Computed properties of AgHgF5 (Immm)

AgHgF5 was built from CuHgF5 (P-1; itself a constructed crystal) by replacing Cu by Ag.

Method
The geometry is from PBEsol (GPAW, 600 eV cutoff) under symmetry constraints. Values from the machine-learned potential SevenNet-0 and r2SCAN (VASP) follow a separate relaxation.

Computing times, on virtual CPUs of a shared Intel Xeon server
Method | k-points | One run
PBEsol (GPAW) | 10×10×10 | 2.4 min on 8 CPUs
SCAN+rVV10 (VASP) | 10×10×10 | not given
r2SCAN (VASP) | 10×10×10 | not given
HSE06 (VASP) | 6×6×6 | not given
SevenNet-0 | n/a | under 1 s on 1 CPU
One run is the wall time to compute the 7-atom cell from scratch, at fixed geometry with those k-points, plus any analysis of its bands, orbitals and charges, which differs between methods.

A machine-learned potential finds that this structure, once disturbed, distorts and gains at least 17 meV per atom. The density of states is a broadened average over interpolated bands, and can be 20% or more from the value at the Fermi level itself.

Properties
Formation energy (eV/atom): PBEsol gives −1.164, SevenNet-0 gives −1.134, r2SCAN gives −1.310
Volume per atom (Å³): PBEsol gives 16.37, SevenNet-0 gives 17.47, r2SCAN gives 16.44
Density of states at E_F (states/eV per atom): PBEsol gives 0.38, r2SCAN gives 0.38

It has no band gap in PBEsol, and the states at the Fermi level are mainly Ag d and F p. Local-orbital PBEsol in the program SIESTA has no result, as its relaxation didn't settle in 14 steps.

Stability
At 0 K, SevenNet-0 finds it unstable, with imaginary vibration at the zone centre (down to 117i cm⁻¹).

Structure
data_AgHgF5
_symmetry_space_group_name_H-M 'Immm'
_symmetry_Int_Tables_number 71
_cell_length_a 4.063
_cell_length_b 6.724
_cell_length_c 8.39
_cell_angle_alpha 90
_cell_angle_beta 90
_cell_angle_gamma 90
loop_
_atom_site_label
_atom_site_fract_x
_atom_site_fract_y
_atom_site_fract_z
F1 0.5 0 0
F2 0 0.3021 0
F3 0 0 0.2535
Ag1 0 0 0
Hg1 0 0 0.5